Relaxed structures from a DFT study of an adlayer of SiF on Ir(211)

They can include metastable forms and reference structures, such as a clean host or a free molecule. Learned potentials proposed many of the starting structures, and made any amorphous part.

A slab (FIr72Si), relaxed in rev-vdW-DF2 with the first 36 atoms held:
74
Lattice="10.5678 0 0 -2.1136 10.3543 0 0 0 25" pbc="T T F"
Ir 9.511 0.863 6
Ir 7.397 2.589 6
Ir 5.284 4.314 6
Ir 3.17 6.04 6
Ir 1.057 7.766 6
Ir -1.057 9.492 6
Ir 3.523 0 6.788
Ir 1.409 1.726 6.788
Ir -0.705 3.451 6.788
Ir 7.75 5.177 6.788
Ir 5.636 6.903 6.788
Ir 3.523 8.629 6.788
Ir 5.988 0.863 7.575
Ir 3.875 2.589 7.575
Ir 1.761 4.314 7.575
Ir -0.352 6.04 7.575
Ir 8.102 7.766 7.575
Ir 5.988 9.492 7.575
Ir 0 0 8.363
Ir 8.454 1.726 8.363
Ir 6.341 3.451 8.363
Ir 4.227 5.177 8.363
Ir 2.114 6.903 8.363
Ir 0 8.629 8.363
Ir 2.466 0.863 9.151
Ir 0.352 2.589 9.151
Ir 8.806 4.314 9.151
Ir 6.693 6.04 9.151
Ir 4.579 7.766 9.151
Ir 2.466 9.492 9.151
Ir 7.045 0 9.938
Ir 4.932 1.726 9.938
Ir 2.818 3.451 9.938
Ir 0.705 5.177 9.938
Ir -1.409 6.903 9.938
Ir 7.045 8.629 9.938
Ir 9.5 0.842 10.708
Ir 7.383 2.57 10.719
Ir 5.265 4.299 10.708
Ir 3.153 6.023 10.717
Ir 1.039 7.744 10.716
Ir -1.069 9.471 10.717
Ir 1.392 1.7 11.45
Ir 9.836 3.419 11.463
Ir 7.724 5.144 11.463
Ir 5.615 6.881 11.45
Ir 3.499 8.601 11.462
Ir 1.387 10.326 11.462
Ir 5.986 0.86 12.248
Ir 3.886 2.593 12.255
Ir 1.769 4.317 12.253
Ir -0.349 6.043 12.257
Ir 8.104 7.773 12.253
Ir 5.991 9.503 12.255
Ir 10.563 -0.001 13.137
Ir 4.228 5.173 13.137
Ir 2.115 6.901 13.143
Ir -0.002 8.63 13.143
Ir 8.493 1.734 13.189
Ir 6.341 3.491 13.189
Ir 2.429 0.837 13.775
Ir 0.374 2.579 13.783
Ir 8.831 4.345 13.802
Ir 6.679 6.06 13.783
Ir 4.562 7.724 13.775
Ir 2.449 9.47 13.785
Ir 4.845 1.649 14.518
Ir 2.77 3.378 14.499
Ir 0.673 5.113 14.502
Ir 9.102 6.859 14.502
Ir 6.983 8.567 14.499
Ir 4.874 10.254 14.518
Si 7.106 2.232 15.129
F 7.595 2.829 16.536

A slab (FIr72Si), relaxed in rev-vdW-DF2 with the first 36 atoms held:
74
Lattice="10.5678 0 0 -2.1136 10.3543 0 0 0 25" pbc="T T F"
Ir 9.511 0.863 6
Ir 7.397 2.589 6
Ir 5.284 4.314 6
Ir 3.17 6.04 6
Ir 1.057 7.766 6
Ir -1.057 9.492 6
Ir 3.523 0 6.788
Ir 1.409 1.726 6.788
Ir -0.705 3.451 6.788
Ir 7.75 5.177 6.788
Ir 5.636 6.903 6.788
Ir 3.523 8.629 6.788
Ir 5.988 0.863 7.575
Ir 3.875 2.589 7.575
Ir 1.761 4.314 7.575
Ir -0.352 6.04 7.575
Ir 8.102 7.766 7.575
Ir 5.988 9.492 7.575
Ir 0 0 8.363
Ir 8.454 1.726 8.363
Ir 6.341 3.451 8.363
Ir 4.227 5.177 8.363
Ir 2.114 6.903 8.363
Ir 0 8.629 8.363
Ir 2.466 0.863 9.151
Ir 0.352 2.589 9.151
Ir 8.806 4.314 9.151
Ir 6.693 6.04 9.151
Ir 4.579 7.766 9.151
Ir 2.466 9.492 9.151
Ir 7.045 0 9.938
Ir 4.932 1.726 9.938
Ir 2.818 3.451 9.938
Ir 0.705 5.177 9.938
Ir -1.409 6.903 9.938
Ir 7.045 8.629 9.938
Ir 9.504 0.854 10.71
Ir 7.384 2.57 10.716
Ir 5.274 4.301 10.722
Ir 3.159 6.027 10.722
Ir 1.042 7.749 10.716
Ir -1.064 9.482 10.71
Ir 1.386 1.697 11.453
Ir 9.841 3.427 11.457
Ir 7.719 5.154 11.458
Ir 5.617 6.88 11.475
Ir 3.506 8.594 11.459
Ir 1.389 10.328 11.457
Ir 5.993 0.867 12.248
Ir -0.349 6.046 12.249
Ir 8.099 7.78 12.248
Ir 6.003 9.491 12.248
Ir 3.874 2.59 12.258
Ir 1.763 4.314 12.257
Ir 6.36 3.426 13.13
Ir 4.19 5.131 13.139
Ir 2.085 6.917 13.13
Ir 8.458 1.72 13.153
Ir -0.006 8.631 13.153
Ir 8.444 10.341 13.17
Ir 2.448 0.843 13.777
Ir 0.336 2.567 13.777
Ir 8.806 4.296 13.782
Ir 2.448 9.487 13.782
Ir 6.765 6.005 13.871
Ir 4.531 7.829 13.871
Ir 4.868 1.659 14.501
Ir 2.736 3.352 14.516
Ir 0.652 5.101 14.5
Ir 9.149 6.84 14.503
Ir 7.019 8.597 14.513
Ir 4.872 10.332 14.503
Si 4.863 5.956 15.221
F 4.588 5.618 16.756

A slab (F4Ir72Si4), relaxed in rev-vdW-DF2 with the first 36 atoms held:
80
Lattice="10.5678 0 0 -2.1136 10.3543 0 0 0 25" pbc="T T F"
Ir 9.511 0.863 6
Ir 7.397 2.589 6
Ir 5.284 4.314 6
Ir 3.17 6.04 6
Ir 1.057 7.766 6
Ir -1.057 9.492 6
Ir 3.523 0 6.788
Ir 1.409 1.726 6.788
Ir -0.705 3.451 6.788
Ir 7.75 5.177 6.788
Ir 5.636 6.903 6.788
Ir 3.523 8.629 6.788
Ir 5.988 0.863 7.575
Ir 3.875 2.589 7.575
Ir 1.761 4.314 7.575
Ir -0.352 6.04 7.575
Ir 8.102 7.766 7.575
Ir 5.988 9.492 7.575
Ir 0 0 8.363
Ir 8.454 1.726 8.363
Ir 6.341 3.451 8.363
Ir 4.227 5.177 8.363
Ir 2.114 6.903 8.363
Ir 0 8.629 8.363
Ir 2.466 0.863 9.151
Ir 0.352 2.589 9.151
Ir 8.806 4.314 9.151
Ir 6.693 6.04 9.151
Ir 4.579 7.766 9.151
Ir 2.466 9.492 9.151
Ir 7.045 0 9.938
Ir 4.932 1.726 9.938
Ir 2.818 3.451 9.938
Ir 0.705 5.177 9.938
Ir -1.409 6.903 9.938
Ir 7.045 8.629 9.938
Ir 9.494 0.842 10.69
Ir 7.381 2.567 10.705
Ir 5.266 4.294 10.705
Ir 3.153 6.019 10.69
Ir 1.041 7.744 10.705
Ir -1.075 9.471 10.705
Ir 1.391 1.699 11.461
Ir 9.84 3.428 11.461
Ir 7.72 5.14 11.484
Ir 5.618 6.876 11.461
Ir 3.5 8.605 11.461
Ir 1.379 10.318 11.484
Ir 5.986 0.869 12.252
Ir 3.881 2.588 12.252
Ir 1.768 4.322 12.251
Ir -0.355 6.046 12.252
Ir 8.108 7.765 12.252
Ir 5.995 9.5 12.251
Ir 0.003 0.033 13.135
Ir 8.486 1.736 13.135
Ir 4.231 5.21 13.135
Ir 2.145 6.913 13.135
Ir 6.378 3.497 13.232
Ir 0.037 8.674 13.23
Ir 2.468 0.902 13.82
Ir 0.333 2.566 13.782
Ir 8.845 4.324 13.82
Ir 6.695 6.08 13.82
Ir 4.561 7.743 13.782
Ir 2.504 9.501 13.82
Ir 2.728 3.407 14.522
Ir 0.679 5.08 14.522
Ir 6.955 8.584 14.522
Ir 4.906 10.257 14.521
Ir 4.903 1.69 14.583
Ir 9.131 6.868 14.584
Si 7.243 2.161 15.149
Si 4.896 4.078 15.149
Si 0.903 7.339 15.149
Si -1.445 9.255 15.149
F 7.744 2.781 16.537
F 5.403 4.693 16.537
F 1.405 7.959 16.537
F -0.937 9.87 16.537

A slab (F4Ir72Si4), relaxed in rev-vdW-DF2 with the first 36 atoms held:
80
Lattice="10.5678 0 0 -2.1136 10.3543 0 0 0 25" pbc="T T F"
Ir 9.511 0.863 6
Ir 7.397 2.589 6
Ir 5.284 4.314 6
Ir 3.17 6.04 6
Ir 1.057 7.766 6
Ir -1.057 9.492 6
Ir 3.523 0 6.788
Ir 1.409 1.726 6.788
Ir -0.705 3.451 6.788
Ir 7.75 5.177 6.788
Ir 5.636 6.903 6.788
Ir 3.523 8.629 6.788
Ir 5.988 0.863 7.575
Ir 3.875 2.589 7.575
Ir 1.761 4.314 7.575
Ir -0.352 6.04 7.575
Ir 8.102 7.766 7.575
Ir 5.988 9.492 7.575
Ir 0 0 8.363
Ir 8.454 1.726 8.363
Ir 6.341 3.451 8.363
Ir 4.227 5.177 8.363
Ir 2.114 6.903 8.363
Ir 0 8.629 8.363
Ir 2.466 0.863 9.151
Ir 0.352 2.589 9.151
Ir 8.806 4.314 9.151
Ir 6.693 6.04 9.151
Ir 4.579 7.766 9.151
Ir 2.466 9.492 9.151
Ir 7.045 0 9.938
Ir 4.932 1.726 9.938
Ir 2.818 3.451 9.938
Ir 0.705 5.177 9.938
Ir -1.409 6.903 9.938
Ir 7.045 8.629 9.938
Ir 9.49 0.844 10.692
Ir 7.383 2.571 10.709
Ir 5.27 4.29 10.692
Ir 3.158 6.018 10.701
Ir 1.038 7.743 10.702
Ir -1.076 9.475 10.701
Ir 1.389 1.702 11.461
Ir 9.841 3.43 11.474
Ir 7.733 5.151 11.474
Ir 5.617 6.878 11.461
Ir 3.493 8.594 11.471
Ir 1.381 10.319 11.471
Ir 5.99 0.865 12.239
Ir 3.887 2.596 12.253
Ir 1.761 4.318 12.251
Ir -0.35 6.043 12.263
Ir 8.106 7.766 12.251
Ir 5.993 9.505 12.253
Ir -0.003 0.038 13.128
Ir 4.265 5.182 13.128
Ir 8.493 1.742 13.154
Ir 6.349 3.493 13.154
Ir 2.147 6.944 13.211
Ir 0.033 8.669 13.211
Ir 2.463 0.871 13.806
Ir 0.359 2.583 13.796
Ir 8.807 4.315 13.818
Ir 6.686 6.045 13.796
Ir 4.588 7.765 13.806
Ir 2.51 9.546 13.823
Ir 4.882 1.693 14.523
Ir 2.78 3.357 14.514
Ir 6.96 8.572 14.514
Ir 4.909 10.299 14.523
Ir 0.688 5.107 14.59
Ir 9.094 6.873 14.59
Si 7.148 2.284 15.123
Si 3.046 5.599 15.147
Si -1.464 9.281 15.147
Si 0.765 7.409 15.168
F 7.62 2.861 16.542
F 3.549 6.209 16.538
F 1.307 8.073 16.519
F -0.967 9.897 16.538

A slab (F4Ir72Si4), relaxed in rev-vdW-DF2 with the first 36 atoms held:
80
Lattice="10.5678 0 0 -2.1136 10.3543 0 0 0 25" pbc="T T F"
Ir 9.511 0.863 6
Ir 7.397 2.589 6
Ir 5.284 4.314 6
Ir 3.17 6.04 6
Ir 1.057 7.766 6
Ir -1.057 9.492 6
Ir 3.523 0 6.788
Ir 1.409 1.726 6.788
Ir -0.705 3.451 6.788
Ir 7.75 5.177 6.788
Ir 5.636 6.903 6.788
Ir 3.523 8.629 6.788
Ir 5.988 0.863 7.575
Ir 3.875 2.589 7.575
Ir 1.761 4.314 7.575
Ir -0.352 6.04 7.575
Ir 8.102 7.766 7.575
Ir 5.988 9.492 7.575
Ir 0 0 8.363
Ir 8.454 1.726 8.363
Ir 6.341 3.451 8.363
Ir 4.227 5.177 8.363
Ir 2.114 6.903 8.363
Ir 0 8.629 8.363
Ir 2.466 0.863 9.151
Ir 0.352 2.589 9.151
Ir 8.806 4.314 9.151
Ir 6.693 6.04 9.151
Ir 4.579 7.766 9.151
Ir 2.466 9.492 9.151
Ir 7.045 0 9.938
Ir 4.932 1.726 9.938
Ir 2.818 3.451 9.938
Ir 0.705 5.177 9.938
Ir -1.409 6.903 9.938
Ir 7.045 8.629 9.938
Ir 9.492 0.84 10.696
Ir 7.382 2.572 10.712
Ir 5.27 4.298 10.702
Ir 3.157 6.021 10.712
Ir 1.038 7.743 10.696
Ir -1.066 9.48 10.708
Ir 1.405 1.699 11.494
Ir 9.844 3.418 11.471
Ir 7.731 5.151 11.464
Ir 5.614 6.879 11.464
Ir 3.494 8.603 11.471
Ir 1.383 10.346 11.494
Ir 5.975 0.86 12.239
Ir 1.761 4.3 12.239
Ir 8.099 7.762 12.241
Ir 3.885 2.602 12.269
Ir -0.342 6.043 12.261
Ir 5.989 9.502 12.261
Ir 10.543 0.038 13.116
Ir 0.042 8.612 13.116
Ir 8.476 1.738 13.156
Ir 6.331 3.486 13.161
Ir 4.263 5.175 13.161
Ir 2.121 6.927 13.156
Ir 0.334 2.622 13.798
Ir 8.797 4.319 13.805
Ir 6.716 6.068 13.804
Ir 4.586 7.757 13.805
Ir 2.501 9.48 13.798
Ir 2.371 0.747 14.009
Ir 0.631 5.146 14.523
Ir 9.127 6.865 14.514
Ir 7.015 8.59 14.514
Ir 4.916 10.276 14.523
Ir 4.927 1.65 14.576
Ir 2.745 3.432 14.576
Si 7.159 2.269 15.139
Si 2.905 5.742 15.139
Si -1.248 9.258 15.127
Si 3.146 1.697 16.051
F 7.664 2.854 16.543
F 3.377 6.355 16.543
F -0.998 9.564 16.689
F 2.883 1.374 17.584

A slab (F5Ir72Si5), relaxed in rev-vdW-DF2 with the first 36 atoms held:
82
Lattice="10.5678 0 0 -2.1136 10.3543 0 0 0 25" pbc="T T F"
Ir 9.511 0.863 6
Ir 7.397 2.589 6
Ir 5.284 4.314 6
Ir 3.17 6.04 6
Ir 1.057 7.766 6
Ir -1.057 9.492 6
Ir 3.523 0 6.788
Ir 1.409 1.726 6.788
Ir -0.705 3.451 6.788
Ir 7.75 5.177 6.788
Ir 5.636 6.903 6.788
Ir 3.523 8.629 6.788
Ir 5.988 0.863 7.575
Ir 3.875 2.589 7.575
Ir 1.761 4.314 7.575
Ir -0.352 6.04 7.575
Ir 8.102 7.766 7.575
Ir 5.988 9.492 7.575
Ir 0 0 8.363
Ir 8.454 1.726 8.363
Ir 6.341 3.451 8.363
Ir 4.227 5.177 8.363
Ir 2.114 6.903 8.363
Ir 0 8.629 8.363
Ir 2.466 0.863 9.151
Ir 0.352 2.589 9.151
Ir 8.806 4.314 9.151
Ir 6.693 6.04 9.151
Ir 4.579 7.766 9.151
Ir 2.466 9.492 9.151
Ir 7.045 0 9.938
Ir 4.932 1.726 9.938
Ir 2.818 3.451 9.938
Ir 0.705 5.177 9.938
Ir -1.409 6.903 9.938
Ir 7.045 8.629 9.938
Ir 9.491 0.844 10.706
Ir 7.384 2.572 10.687
Ir 5.269 4.291 10.706
Ir 3.153 6.021 10.704
Ir 1.042 7.748 10.694
Ir -1.072 9.471 10.704
Ir 1.375 1.694 11.487
Ir 9.85 3.438 11.479
Ir 7.739 5.162 11.479
Ir 5.612 6.864 11.487
Ir 3.507 8.606 11.462
Ir 1.39 10.335 11.462
Ir 5.995 0.871 12.249
Ir 3.869 2.597 12.255
Ir 1.757 4.314 12.251
Ir -0.346 6.048 12.271
Ir 8.102 7.762 12.251
Ir 5.997 9.488 12.255
Ir 8.457 1.753 13.127
Ir 6.367 3.46 13.127
Ir 2.109 6.936 13.13
Ir 0.032 8.631 13.13
Ir 0.037 0.04 13.222
Ir 4.258 5.222 13.222
Ir 2.502 0.871 13.822
Ir 0.383 2.6 13.81
Ir 6.697 6.072 13.81
Ir 4.58 7.804 13.822
Ir 2.447 9.469 13.785
Ir 8.754 4.25 13.855
Ir 4.905 1.624 14.518
Ir 4.837 10.309 14.518
Ir 2.817 3.408 14.59
Ir 0.688 5.115 14.578
Ir 9.101 6.875 14.578
Ir 7.002 8.619 14.59
Si 9.113 0.641 15.148
Si 5.146 3.88 15.148
Si 2.833 5.821 15.157
Si -1.204 9.118 15.157
Si 9.426 5.074 15.994
F 9.615 1.28 16.528
F 5.671 4.501 16.528
F 3.357 6.432 16.541
F -0.711 9.753 16.541
F 9.06 4.626 17.475

A slab (F5Ir72Si5), relaxed in rev-vdW-DF2 with the first 36 atoms held:
82
Lattice="10.5678 0 0 -2.1136 10.3543 0 0 0 25" pbc="T T F"
Ir 9.511 0.863 6
Ir 7.397 2.589 6
Ir 5.284 4.314 6
Ir 3.17 6.04 6
Ir 1.057 7.766 6
Ir -1.057 9.492 6
Ir 3.523 0 6.788
Ir 1.409 1.726 6.788
Ir -0.705 3.451 6.788
Ir 7.75 5.177 6.788
Ir 5.636 6.903 6.788
Ir 3.523 8.629 6.788
Ir 5.988 0.863 7.575
Ir 3.875 2.589 7.575
Ir 1.761 4.314 7.575
Ir -0.352 6.04 7.575
Ir 8.102 7.766 7.575
Ir 5.988 9.492 7.575
Ir 0 0 8.363
Ir 8.454 1.726 8.363
Ir 6.341 3.451 8.363
Ir 4.227 5.177 8.363
Ir 2.114 6.903 8.363
Ir 0 8.629 8.363
Ir 2.466 0.863 9.151
Ir 0.352 2.589 9.151
Ir 8.806 4.314 9.151
Ir 6.693 6.04 9.151
Ir 4.579 7.766 9.151
Ir 2.466 9.492 9.151
Ir 7.045 0 9.938
Ir 4.932 1.726 9.938
Ir 2.818 3.451 9.938
Ir 0.705 5.177 9.938
Ir -1.409 6.903 9.938
Ir 7.045 8.629 9.938
Ir 9.498 0.836 10.688
Ir 7.395 2.573 10.693
Ir 5.265 4.292 10.7
Ir 3.151 6.023 10.703
Ir 1.043 7.755 10.696
Ir -1.069 9.472 10.71
Ir 1.383 1.703 11.482
Ir 9.842 3.447 11.492
Ir 7.747 5.146 11.502
Ir 5.612 6.862 11.481
Ir 3.503 8.607 11.461
Ir 1.389 10.336 11.473
Ir 5.986 0.865 12.244
Ir 1.749 4.312 12.249
Ir 8.104 7.755 12.234
Ir 3.869 2.594 12.266
Ir -0.347 6.057 12.258
Ir 6.003 9.494 12.256
Ir 8.496 1.705 13.078
Ir 6.334 3.492 13.112
Ir 2.097 6.939 13.14
Ir 0.019 0.025 13.154
Ir 4.242 5.233 13.22
Ir 0.039 8.636 13.16
Ir 2.48 0.866 13.818
Ir 0.36 2.567 13.795
Ir 6.699 6.101 13.822
Ir 4.576 7.798 13.809
Ir 2.482 9.501 13.801
Ir 8.692 4.16 14.092
Ir 6.98 8.613 14.522
Ir 4.906 10.31 14.502
Ir 4.964 1.684 14.58
Ir 2.777 3.402 14.594
Ir 0.642 5.092 14.566
Ir 9.092 6.875 14.574
Si -1.312 9.189 15.136
Si 7.403 2.253 15.185
Si 5.018 3.974 15.152
Si 2.768 5.819 15.156
Si 9.459 5.169 16.09
F 5.584 4.624 16.504
F 3.28 6.443 16.538
F -0.836 9.792 16.542
F 7.682 2.438 16.761
F 9.226 4.88 17.633

A slab (F5Ir72Si5), relaxed in rev-vdW-DF2 with the first 36 atoms held:
82
Lattice="10.5678 0 0 -2.1136 10.3543 0 0 0 25" pbc="T T F"
Ir 9.511 0.863 6
Ir 7.397 2.589 6
Ir 5.284 4.314 6
Ir 3.17 6.04 6
Ir 1.057 7.766 6
Ir -1.057 9.492 6
Ir 3.523 0 6.788
Ir 1.409 1.726 6.788
Ir -0.705 3.451 6.788
Ir 7.75 5.177 6.788
Ir 5.636 6.903 6.788
Ir 3.523 8.629 6.788
Ir 5.988 0.863 7.575
Ir 3.875 2.589 7.575
Ir 1.761 4.314 7.575
Ir -0.352 6.04 7.575
Ir 8.102 7.766 7.575
Ir 5.988 9.492 7.575
Ir 0 0 8.363
Ir 8.454 1.726 8.363
Ir 6.341 3.451 8.363
Ir 4.227 5.177 8.363
Ir 2.114 6.903 8.363
Ir 0 8.629 8.363
Ir 2.466 0.863 9.151
Ir 0.352 2.589 9.151
Ir 8.806 4.314 9.151
Ir 6.693 6.04 9.151
Ir 4.579 7.766 9.151
Ir 2.466 9.492 9.151
Ir 7.045 0 9.938
Ir 4.932 1.726 9.938
Ir 2.818 3.451 9.938
Ir 0.705 5.177 9.938
Ir -1.409 6.903 9.938
Ir 7.045 8.629 9.938
Ir 9.493 0.84 10.694
Ir 7.377 2.568 10.696
Ir 5.265 4.298 10.7
Ir 3.153 6.019 10.688
Ir 1.045 7.744 10.7
Ir -1.073 9.467 10.696
Ir 1.384 1.691 11.469
Ir 9.834 3.419 11.469
Ir 7.723 5.147 11.481
Ir 5.622 6.884 11.472
Ir 3.507 8.611 11.472
Ir 1.385 10.322 11.481
Ir 3.878 2.593 12.244
Ir 1.771 4.325 12.246
Ir -0.348 6.043 12.244
Ir 5.987 0.871 12.257
Ir 8.11 7.765 12.257
Ir 5.99 9.493 12.26
Ir 4.234 5.225 13.125
Ir 2.159 6.918 13.125
Ir 0.037 0.033 13.187
Ir 8.48 1.768 13.187
Ir 6.369 3.503 13.201
Ir 0.045 8.667 13.201
Ir 2.484 0.898 13.82
Ir 0.36 2.598 13.805
Ir 8.838 4.339 13.82
Ir 6.695 6.06 13.821
Ir 4.574 7.759 13.798
Ir 2.486 9.497 13.821
Ir 2.736 3.409 14.512
Ir 0.68 5.088 14.512
Ir 4.869 1.707 14.588
Ir 9.154 6.837 14.588
Ir 7.003 8.569 14.598
Ir 4.882 10.301 14.598
Si 4.875 4.123 15.144
Si 0.952 7.326 15.144
Si 9.236 0.526 15.152
Si 7.09 2.273 15.159
Si -1.303 9.126 15.159
F 9.764 1.171 16.518
F 7.606 2.929 16.524
F 5.357 4.732 16.543
F 1.452 7.921 16.543
F -0.765 9.764 16.524

A slab (F5Ir72Si5), relaxed in rev-vdW-DF2 with the first 36 atoms held:
82
Lattice="10.5678 0 0 -2.1136 10.3543 0 0 0 25" pbc="T T F"
Ir 9.511 0.863 6
Ir 7.397 2.589 6
Ir 5.284 4.314 6
Ir 3.17 6.04 6
Ir 1.057 7.766 6
Ir -1.057 9.492 6
Ir 3.523 0 6.788
Ir 1.409 1.726 6.788
Ir -0.705 3.451 6.788
Ir 7.75 5.177 6.788
Ir 5.636 6.903 6.788
Ir 3.523 8.629 6.788
Ir 5.988 0.863 7.575
Ir 3.875 2.589 7.575
Ir 1.761 4.314 7.575
Ir -0.352 6.04 7.575
Ir 8.102 7.766 7.575
Ir 5.988 9.492 7.575
Ir 0 0 8.363
Ir 8.454 1.726 8.363
Ir 6.341 3.451 8.363
Ir 4.227 5.177 8.363
Ir 2.114 6.903 8.363
Ir 0 8.629 8.363
Ir 2.466 0.863 9.151
Ir 0.352 2.589 9.151
Ir 8.806 4.314 9.151
Ir 6.693 6.04 9.151
Ir 4.579 7.766 9.151
Ir 2.466 9.492 9.151
Ir 7.045 0 9.938
Ir 4.932 1.726 9.938
Ir 2.818 3.451 9.938
Ir 0.705 5.177 9.938
Ir -1.409 6.903 9.938
Ir 7.045 8.629 9.938
Ir 9.493 0.84 10.695
Ir 7.387 2.578 10.707
Ir 5.27 4.297 10.702
Ir 3.156 6.023 10.711
Ir 1.043 7.749 10.702
Ir -1.065 9.479 10.707
Ir 1.398 1.703 11.498
Ir 9.843 3.436 11.498
Ir 7.752 5.152 11.494
Ir 5.62 6.874 11.472
Ir 3.497 8.607 11.472
Ir 1.384 10.352 11.494
Ir 5.972 0.859 12.233
Ir 1.746 4.296 12.24
Ir 8.101 7.749 12.233
Ir 3.878 2.601 12.27
Ir -0.341 6.045 12.27
Ir 5.993 9.497 12.262
Ir 10.554 0.028 13.12
Ir 8.484 1.718 13.12
Ir 6.309 3.491 13.11
Ir 0.045 8.605 13.11
Ir 4.25 5.181 13.155
Ir 2.113 6.927 13.155
Ir 0.356 2.593 13.798
Ir 6.685 6.083 13.803
Ir 4.584 7.771 13.809
Ir 2.509 9.492 13.803
Ir 2.389 0.742 14.015
Ir 8.704 4.215 14.014
Ir 6.999 8.609 14.511
Ir 4.921 10.305 14.511
Ir 4.97 1.671 14.569
Ir 2.771 3.418 14.576
Ir 0.681 5.125 14.576
Ir 9.098 6.931 14.569
Si 7.236 2.358 15.149
Si 2.923 5.737 15.148
Si -1.25 9.288 15.149
Si 3.193 1.682 16.048
Si 9.463 5.191 16.047
F 3.426 6.354 16.539
F 7.552 2.631 16.704
F -1.047 9.651 16.705
F 2.944 1.357 17.582
F 9.194 4.881 17.581

A slab (F6Ir72Si6), relaxed in rev-vdW-DF2 with the first 36 atoms held:
84
Lattice="10.5678 0 0 -2.1136 10.3543 0 0 0 25" pbc="T T F"
Ir 9.511 0.863 6
Ir 7.397 2.589 6
Ir 5.284 4.314 6
Ir 3.17 6.04 6
Ir 1.057 7.766 6
Ir -1.057 9.492 6
Ir 3.523 0 6.788
Ir 1.409 1.726 6.788
Ir -0.705 3.451 6.788
Ir 7.75 5.177 6.788
Ir 5.636 6.903 6.788
Ir 3.523 8.629 6.788
Ir 5.988 0.863 7.575
Ir 3.875 2.589 7.575
Ir 1.761 4.314 7.575
Ir -0.352 6.04 7.575
Ir 8.102 7.766 7.575
Ir 5.988 9.492 7.575
Ir 0 0 8.363
Ir 8.454 1.726 8.363
Ir 6.341 3.451 8.363
Ir 4.227 5.177 8.363
Ir 2.114 6.903 8.363
Ir 0 8.629 8.363
Ir 2.466 0.863 9.151
Ir 0.352 2.589 9.151
Ir 8.806 4.314 9.151
Ir 6.693 6.04 9.151
Ir 4.579 7.766 9.151
Ir 2.466 9.492 9.151
Ir 7.045 0 9.938
Ir 4.932 1.726 9.938
Ir 2.818 3.451 9.938
Ir 0.705 5.177 9.938
Ir -1.409 6.903 9.938
Ir 7.045 8.629 9.938
Ir 9.493 0.845 10.705
Ir 7.387 2.576 10.692
Ir 5.271 4.293 10.705
Ir 3.152 6.023 10.705
Ir 1.047 7.753 10.692
Ir -1.07 9.47 10.705
Ir 1.38 1.69 11.49
Ir 9.853 3.443 11.479
Ir 7.744 5.165 11.479
Ir 5.607 6.868 11.49
Ir 3.512 8.621 11.479
Ir 1.403 10.342 11.479
Ir 5.995 0.87 12.268
Ir 3.872 2.587 12.255
Ir 1.76 4.311 12.255
Ir -0.346 6.048 12.268
Ir 8.099 7.764 12.255
Ir 5.987 9.489 12.255
Ir 8.45 1.752 13.12
Ir 6.368 3.453 13.12
Ir 2.11 6.929 13.12
Ir 0.027 8.63 13.119
Ir 0.033 0.04 13.216
Ir 4.26 5.217 13.216
Ir 2.473 0.892 13.811
Ir 0.379 2.601 13.811
Ir 6.7 6.069 13.811
Ir 4.606 7.778 13.811
Ir 8.752 4.248 13.864
Ir 2.411 9.425 13.864
Ir 4.877 1.692 14.577
Ir 2.803 3.433 14.595
Ir 0.683 5.117 14.577
Ir 9.104 6.869 14.577
Ir 7.03 8.61 14.596
Ir 4.909 10.294 14.577
Si 9.164 0.656 15.155
Si 5.151 3.932 15.155
Si 2.824 5.834 15.154
Si -1.188 9.11 15.154
Si 9.424 5.07 15.998
Si 3.083 10.247 15.998
F 9.683 1.291 16.532
F 5.672 4.568 16.531
F 3.344 6.469 16.531
F -0.669 9.744 16.531
F 9.064 4.63 17.483
F 2.723 9.806 17.483

A slab (F6Ir72Si6), relaxed in rev-vdW-DF2 with the first 36 atoms held:
84
Lattice="10.5678 0 0 -2.1136 10.3543 0 0 0 25" pbc="T T F"
Ir 9.511 0.863 6
Ir 7.397 2.589 6
Ir 5.284 4.314 6
Ir 3.17 6.04 6
Ir 1.057 7.766 6
Ir -1.057 9.492 6
Ir 3.523 0 6.788
Ir 1.409 1.726 6.788
Ir -0.705 3.451 6.788
Ir 7.75 5.177 6.788
Ir 5.636 6.903 6.788
Ir 3.523 8.629 6.788
Ir 5.988 0.863 7.575
Ir 3.875 2.589 7.575
Ir 1.761 4.314 7.575
Ir -0.352 6.04 7.575
Ir 8.102 7.766 7.575
Ir 5.988 9.492 7.575
Ir 0 0 8.363
Ir 8.454 1.726 8.363
Ir 6.341 3.451 8.363
Ir 4.227 5.177 8.363
Ir 2.114 6.903 8.363
Ir 0 8.629 8.363
Ir 2.466 0.863 9.151
Ir 0.352 2.589 9.151
Ir 8.806 4.314 9.151
Ir 6.693 6.04 9.151
Ir 4.579 7.766 9.151
Ir 2.466 9.492 9.151
Ir 7.045 0 9.938
Ir 4.932 1.726 9.938
Ir 2.818 3.451 9.938
Ir 0.705 5.177 9.938
Ir -1.409 6.903 9.938
Ir 7.045 8.629 9.938
Ir 9.498 0.846 10.702
Ir 7.388 2.577 10.707
Ir 5.271 4.298 10.702
Ir 3.161 6.029 10.707
Ir 1.044 7.749 10.702
Ir -1.066 9.48 10.707
Ir 1.404 1.706 11.499
Ir 9.845 3.443 11.499
Ir 7.745 5.158 11.499
Ir 5.618 6.894 11.499
Ir 3.518 8.609 11.499
Ir 1.391 10.346 11.499
Ir 5.972 0.843 12.232
Ir 1.745 4.295 12.232
Ir 8.086 7.746 12.232
Ir 3.88 2.594 12.272
Ir -0.347 6.046 12.272
Ir 5.993 9.497 12.272
Ir 10.547 0.03 13.112
Ir 8.488 1.711 13.111
Ir 6.32 3.482 13.111
Ir 4.261 5.163 13.112
Ir 2.093 6.933 13.112
Ir 0.034 8.614 13.112
Ir 0.365 2.604 13.804
Ir 6.706 6.056 13.804
Ir 2.479 9.507 13.804
Ir 2.383 0.761 14.015
Ir 8.723 4.211 14.017
Ir 4.496 7.664 14.015
Ir 7.009 0.011 14.567
Ir 4.95 1.692 14.567
Ir 2.781 3.462 14.567
Ir 0.722 5.143 14.567
Ir 9.122 6.913 14.567
Ir 7.063 8.595 14.567
Si 7.227 2.38 15.163
Si 2.999 5.83 15.163
Si -1.228 9.282 15.163
Si 3.168 1.722 16.043
Si 9.508 5.174 16.043
Si 5.281 8.626 16.043
F 7.5 2.714 16.715
F 3.273 6.167 16.713
F -0.953 9.617 16.713
F 2.916 1.413 17.58
F 9.257 4.865 17.581
F 5.029 8.317 17.58
